Relaxed surfaces of SnMg2O4 (Fd-3m)

Miller indices refer to the conventional cell with roughly a = 8.6 Å. A slab's termination, or an adsorbate's site, needn't be the most stable one. Unless it was free, the lattice is the bulk crystal's, which may come from another functional.

A (100) slab (12 Mg, 24 O and 6 Sn atoms), relaxed in r2SCAN with the first 14 atoms held:
42
Lattice="6.0616 0 0 0 6.0616 0 0 0 26.1719" pbc="T T F"
O 3.123 3.031 11.446
O 5.97 3.031 11.446
Mg 4.546 1.515 11.511
Mg 4.546 4.546 11.511
O 3.123 0 11.576
O 5.97 0 11.576
Sn 1.515 3.031 12.583
O 4.546 1.424 13.589
O 4.546 4.638 13.589
Mg 0 0 13.654
Mg 3.031 0 13.654
O 1.515 1.424 13.719
O 1.515 4.638 13.719
Sn 4.546 3.031 14.726
O 0.094 0 7.145
O 2.937 0 7.145
O 0.723 3.031 7.229
O 2.307 3.031 7.229
Mg 1.515 1.291 7.33
Mg 1.515 4.771 7.33
Sn 4.546 0 8.218
O 4.546 1.638 9.349
Mg 0.034 3.031 9.345
Mg 2.996 3.031 9.345
O 4.546 4.423 9.349
O 1.515 1.586 9.361
O 1.515 4.475 9.361
Sn 1.515 0 10.485
O 0.086 0 15.753
O 2.945 0 15.753
Mg 1.515 1.5 15.81
O 0.102 3.031 15.841
O 2.929 3.031 15.841
Mg 1.515 4.561 15.81
Sn 4.546 0 16.92
Mg 3.074 3.031 17.846
Mg 6.018 3.031 17.846
O 1.515 1.63 17.931
O 1.515 4.432 17.931
O 4.546 1.625 18.033
O 4.546 4.436 18.033
Sn 1.515 0 19.139

A (110) slab (16 Mg, 32 O and 8 Sn atoms), relaxed in r2SCAN:
56
Lattice="6.0616 0 0 0 8.5724 0 0 0 26.6267" pbc="T T F"
O 5.69 0.179 7.435
Mg 4.633 1.952 7.447
O 4.264 3.777 7.638
O 3.077 0.785 7.908
Sn 1.218 0.712 8.568
O 2.802 6.57 8.679
Sn 4.395 7.703 8.681
O 0.109 2.341 8.841
Mg 5.826 4.37 8.793
Mg 3.13 4.669 8.853
O 5.821 6.348 8.928
O 1.513 4.42 10.037
Mg 1.377 6.503 10.172
O 4.475 4.236 10.319
O 4.565 0.228 10.356
Mg 4.728 2.245 10.413
O 1.448 8.533 10.353
Mg 3.024 0.076 11.729
O 3.146 2.152 11.719
Sn 1.565 3.323 11.701
O 2.915 6.57 11.711
Mg 6.057 0.053 11.797
Sn 4.534 5.477 11.848
O 0.096 6.561 11.828
O 6.049 2.159 11.873
O 1.531 0.007 13.163
O 4.561 0.138 13.239
Mg 4.569 2.221 13.327
O 1.53 4.424 13.341
Mg 1.538 6.507 13.254
O 4.562 4.293 13.417
Sn 1.504 1.191 14.733
O 3.018 6.445 14.708
O 3.126 2.275 14.752
Mg 3.026 4.339 14.784
O 5.946 2.284 14.869
Mg 6.055 4.363 14.852
O 0.115 6.438 14.862
Sn 4.596 7.609 14.88
O 4.478 4.247 16.228
O 1.534 4.514 16.224
Mg 1.698 6.532 16.167
O 1.444 8.522 16.261
Mg 4.407 2.217 16.409
O 4.543 0.134 16.544
Mg 0.099 0.383 17.728
O 2.79 2.061 17.652
O 3.14 6.628 17.74
Mg 2.795 0.084 17.788
O 5.833 2.284 17.902
Sn 1.364 3.417 17.9
Sn 4.249 4.998 18.012
O 0.046 5.071 18.673
O 1.233 8.063 18.943
O 2.659 4.466 19.145
Mg 1.602 6.238 19.134

A (311) slab (32 Mg, 64 O and 16 Sn atoms), relaxed in r2SCAN:
112
Lattice="10.499 0 0 3.4997 11.6071 0 0 0 24.6587" pbc="T T F"
Mg 6.271 6.023 7.433
O 7.378 1.465 7.631
O 7.058 4.35 7.645
O 9.72 9.195 7.647
O 7.856 6.978 7.661
O 0.774 1.316 7.792
O 2.529 7.188 7.771
O 1.9 4.164 7.979
O 3.661 9.99 8.061
Sn 9.43 1.734 8.223
Sn 11.257 7.845 8.253
Mg 2.451 2.389 8.413
Mg 8.684 5.288 8.452
Mg 3.207 5.406 8.474
Mg 4.111 8.235 8.509
Mg 10.71 11.015 8.533
Mg 5.128 11.143 8.451
Sn 6.299 2.853 8.664
Sn 8.072 8.626 8.703
O 3.345 0.581 8.869
O 4.408 3.352 8.907
O 5.043 6.391 8.853
O 9.485 3.535 9.047
O 6.23 9.267 8.955
O 10.334 6.297 9.056
O 8.811 0.325 9.405
O 11.556 9.363 9.415
Mg 11.332 4.455 9.586
Mg 13.272 10.261 9.83
O 9.646 11.328 10.2
O 1.761 2.73 10.339
O 7.889 5.539 10.322
O 2.609 5.488 10.392
O 4.48 11.223 10.412
O 7.051 2.609 10.485
O 3.654 8.445 10.459
O 8.862 8.416 10.513
Sn 4.276 0.29 10.574
Sn 6.031 6.102 10.654
Mg 3.481 3.68 10.949
Mg 8.705 3.698 11.019
Mg 9.619 6.596 11.043
Mg 5.344 9.488 11.019
Mg 7.857 0.766 11.109
Mg 10.534 9.511 11.134
Sn 0.821 1.33 11.337
O 10.394 4.77 11.468
Sn 2.631 7.122 11.494
O 4.347 1.933 11.677
O 9.478 1.919 11.7
O 5.155 4.686 11.681
O 6.167 7.732 11.729
O 7.013 10.477 11.725
O 12.198 10.57 11.663
O 11.261 7.652 11.758
Mg 6.078 2.886 12.3
Mg 7.921 8.721 12.358
O 6.986 1.13 12.933
O 7.832 3.875 12.929
O 2.738 3.955 12.901
O 1.8 1.037 12.995
O 8.844 6.921 12.978
O 4.521 9.688 12.959
O 9.652 9.674 12.982
Sn 11.367 4.485 13.165
O 3.605 6.837 13.191
Sn 13.178 10.278 13.321
Mg 3.464 2.096 13.524
Mg 6.141 10.841 13.55
Mg 8.654 2.12 13.64
Mg 4.379 5.011 13.616
Mg 5.293 7.909 13.64
Mg 10.518 7.927 13.71
Sn 7.968 5.506 14.005
O 5.137 3.191 14.146
Sn 9.722 11.317 14.085
O 9.519 0.384 14.246
O 10.344 3.162 14.2
O 6.948 8.998 14.174
O 6.11 6.068 14.336
O 11.39 6.12 14.267
O 12.238 8.877 14.32
O 4.352 0.279 14.458
Mg 0.727 1.346 14.829
Mg 2.667 7.152 15.073
O 2.443 2.244 15.244
O 5.188 11.282 15.254
O 3.665 5.31 15.602
O 4.514 8.072 15.612
O 7.768 2.34 15.704
O 8.955 5.217 15.806
O 9.591 8.255 15.751
O 10.653 11.026 15.79
Sn 5.927 2.981 15.956
Sn 7.7 8.754 15.995
Mg 3.289 0.592 16.125
Mg 9.887 3.372 16.15
Mg 8.871 0.464 16.208
Mg 10.791 6.201 16.185
Mg 5.315 6.319 16.207
Mg 11.548 9.218 16.246
Sn 2.742 3.762 16.406
Sn 4.569 9.873 16.435
O 10.337 1.617 16.598
O 12.099 7.443 16.68
O 11.47 4.419 16.887
O 13.224 10.291 16.867
O 4.279 2.412 17.012
O 6.143 4.629 16.998
O 6.941 7.257 17.013
O 6.62 10.142 17.027
Mg 7.727 5.585 17.226

A (210) slab (24 Mg, 48 O and 12 Sn atoms), relaxed in r2SCAN with the first 34 atoms held:
84
Lattice="8.5724 0 0 -4.2862 9.5843 0 0 0 25.9952" pbc="T T F"
O 0.065 8.597 10.994
O 2.078 3.747 11.11
Mg 0 3.834 11.081
O 6.494 3.921 11.052
Mg 2.143 8.626 11.081
O 4.221 8.655 11.168
Sn 5.358 2.396 11.56
Mg 0 0.958 12.039
O 2.078 1.045 12.01
O -0.065 5.722 11.952
Mg -2.143 5.751 12.039
O 6.494 0.871 12.068
O 4.351 5.78 12.126
Sn -1.072 9.105 12.518
O 0.065 2.846 12.911
Mg 2.143 2.875 12.998
O -2.208 7.58 13.027
Mg 4.286 7.667 12.998
O 2.208 7.754 12.969
O 4.221 2.904 13.085
Sn 1.072 6.23 13.477
O 6.364 4.879 13.927
O 4.221 9.555 13.869
O 4.351 0.029 14.043
Mg 6.429 0 13.956
O 2.208 4.705 13.985
Mg 4.286 4.792 13.956
Sn -1.072 3.354 14.435
O 4.351 6.68 14.827
O 6.364 1.83 14.943
Mg 4.286 1.917 14.914
O 2.208 2.004 14.885
Mg -2.143 6.709 14.914
O -0.065 6.738 15.001
O 1.803 5.487 6.978
O 0.069 2.234 7.148
Mg 1.508 0.928 7.6
Sn 0.951 3.975 7.757
Mg 1.746 7.164 7.99
O 4.396 9.115 8.004
O 2.438 2.648 8.126
O 6.189 2.961 8.226
O 0.009 7.783 8.304
Mg 4.291 3.078 8.459
Sn 7.425 1.453 8.631
O 4.358 4.882 9.11
O 6.265 0.013 9.194
O 2.353 0.169 9.203
Mg 6.368 4.74 9.21
O -0.158 4.753 9.217
Mg 0.021 9.472 9.233
Sn -3.223 8.297 9.578
O -2.195 6.665 10.048
Mg -0.092 6.753 9.992
O 2.096 6.799 9.977
O 0.104 1.943 10.142
O 4.216 1.894 10.06
Mg 2.201 1.921 10.182
Sn 3.2 5.31 10.614
Sn 1.137 0.432 15.332
O 4.26 3.747 15.84
Mg 2.205 3.881 15.945
O 0.068 3.957 15.92
O -2.097 8.497 15.946
O 2.13 8.715 15.91
Mg 0.032 8.579 16.039
Sn 3.268 7.163 16.435
Mg 6.429 0.963 16.731
O 4.41 0.942 16.787
O 2.138 5.656 16.832
Mg 0.156 5.859 16.796
O -0.082 0.853 16.878
O -2.166 5.611 17.138
Mg -0.002 2.756 17.427
Sn 5.361 3.979 17.492
O 1.846 2.808 17.651
O -0.16 7.508 17.67
O 6.736 2.603 17.807
Mg -2.035 7.55 17.828
O 4.447 7.678 17.953
Sn 3.254 1.624 18.254
Mg -3.862 9.469 18.456
O 2.227 0.092 18.938
O 4.3 3.156 18.971

A (331) slab (48 Mg, 96 O and 24 Sn atoms), relaxed in r2SCAN:
168
Lattice="12.1232 0 0 3.0308 13.211 0 0 0 26.1199" pbc="T T F"
Mg 4.738 2.614 7.62
O 6.69 7.327 7.565
O 12.755 7.328 7.563
O 8.978 0.925 7.935
O 3.291 1.223 7.897
O 3.83 7.576 7.921
O 0.345 0.918 7.995
O 6.115 1.164 7.959
O 9.886 7.579 7.963
Sn 5.464 8.742 8.211
Sn 11.539 8.744 8.215
O 3.306 3.768 8.4
O 6.17 3.762 8.427
Mg 3.384 5.716 8.443
Mg 9.407 5.671 8.425
Mg 4.413 12.423 8.423
Mg 10.722 12.527 8.416
Mg 6.372 5.702 8.548
Mg 12.455 5.677 8.52
O 9.166 3.754 8.562
O 4.444 10.406 8.619
O 10.573 10.447 8.599
Sn 1.674 2.34 8.718
Sn 7.73 2.379 8.72
O 12.429 3.761 8.657
Mg 2.115 8.119 8.717
Mg 8.164 8.131 8.72
O 7.206 9.848 8.677
O 13.298 9.831 8.701
Sn 10.651 0.463 9.15
Sn 4.586 0.367 9.289
O 1.883 6.078 9.636
O 10.881 5.757 9.713
O 7.916 6.089 9.655
O 9.158 12.423 9.742
O 5.975 12.502 9.725
O 4.826 5.805 9.769
O 2.973 12.394 9.828
O 12.153 12.494 9.86
Mg 10.755 3.743 9.965
Mg 2.953 10.457 10.119
Mg 9.069 10.482 10.084
Mg 4.656 3.849 10.159
Mg 6.051 10.585 10.199
Mg 12.148 10.581 10.204
O 11.938 8.431 10.388
O 5.887 8.455 10.388
O 1.617 1.729 10.642
O 7.626 1.738 10.632
O 4.616 1.879 10.594
O 10.678 1.855 10.566
O 2.897 8.464 10.576
O 8.962 8.489 10.568
Sn 10.459 7.267 10.933
Sn 4.421 7.311 11.006
Mg 4.535 12.891 11.184
Mg 10.65 12.894 11.193
Sn 1.569 5.182 11.376
Sn 7.665 5.191 11.407
O 7.565 10.694 11.513
O 4.512 10.842 11.544
O 10.581 10.848 11.522
O 3.201 4.111 11.585
O 6.053 4.107 11.638
O 9.269 4.098 11.576
O 12.097 4.101 11.631
O 13.612 10.625 11.567
Mg 3.087 2.087 12.015
Mg 6.136 2.081 12.007
Mg 9.152 2.083 11.975
Mg 12.195 2.091 11.972
Mg 13.581 8.648 12.013
Mg 7.524 8.681 11.994
O 0.115 0.127 12.606
O 2.989 0.114 12.61
O 6.186 0.099 12.597
O 7.522 6.711 12.642
O 13.581 6.689 12.637
O 9.046 0.116 12.655
O 10.531 6.549 12.738
O 4.48 6.547 12.78
Sn 7.614 12.184 12.799
Sn 13.681 12.183 12.756
Mg 10.616 4.516 13.026
Mg 4.538 4.523 13.094
O 10.674 2.492 13.34
Sn 10.571 10.066 13.321
O 4.623 2.49 13.382
Sn 4.504 10.067 13.364
O 1.574 2.35 13.483
O 7.632 2.328 13.478
O 2.916 8.912 13.513
O 6.108 8.923 13.465
O 8.968 8.94 13.523
O 12.165 8.925 13.509
Mg 1.573 0.391 14.107
Mg 7.63 0.358 14.126
Mg 2.959 6.948 14.148
Mg 6.002 6.956 14.145
Mg 9.018 6.958 14.113
Mg 12.067 6.952 14.105
O 3.057 4.938 14.489
O 5.885 4.941 14.544
O 9.101 4.932 14.482
O 11.953 4.928 14.535
O 7.604 11.402 14.597
O 13.673 11.408 14.576
O 4.573 11.625 14.553
O 10.62 11.557 14.607
Sn 7.489 3.848 14.712
Sn 1.462 3.857 14.743
Mg 7.534 9.356 14.927
Mg 13.65 9.359 14.935
Sn 10.733 1.728 15.114
Sn 4.695 1.772 15.187
O 0.133 0.575 15.544
O 10.538 7.16 15.526
O 7.528 7.301 15.488
O 13.537 7.31 15.477
O 6.192 0.55 15.552
O 4.476 7.184 15.554
O 3.216 0.608 15.732
O 9.267 0.584 15.732
Mg 6.037 11.669 15.916
Mg 12.134 11.665 15.921
Mg 10.498 5.19 15.96
Mg 3.109 11.793 16.001
Mg 9.116 11.768 16.036
Mg 4.399 5.296 16.155
O 6.032 9.756 16.26
O 3.088 9.856 16.292
O 10.328 3.234 16.351
O 4.273 3.282 16.407
O 12.21 9.748 16.395
O 9.027 9.827 16.377
O 1.148 2.961 16.484
O 7.238 2.95 16.464
Sn 10.568 8.672 16.831
Sn 4.503 8.576 16.969
Mg 0.915 0.92 17.402
Mg 6.99 0.908 17.4
Sn 7.424 6.66 17.4
Sn 13.48 6.699 17.402
O 4.887 12.419 17.419
O 10.978 12.402 17.443
O 2.725 5.278 17.462
O 7.612 11.803 17.521
O 13.741 11.844 17.501
Mg 8.782 3.337 17.572
Mg 2.699 3.362 17.6
O 5.988 5.285 17.558
Mg 11.77 3.323 17.677
Mg 5.747 3.368 17.695
O 8.984 5.277 17.693
O 11.848 5.271 17.719
Mg 7.463 9.723 17.704
Mg 13.772 9.827 17.697
Sn 3.615 0.295 17.905
Sn 9.69 0.297 17.909
O 2.686 8.121 18.124
O 5.268 1.46 18.157
O 11.324 1.463 18.199
O 11.863 7.816 18.223
O 9.039 7.875 18.161
O 6.176 8.114 18.185
Mg 10.416 6.425 18.5
O 2.399 1.711 18.557
O 8.464 1.712 18.555
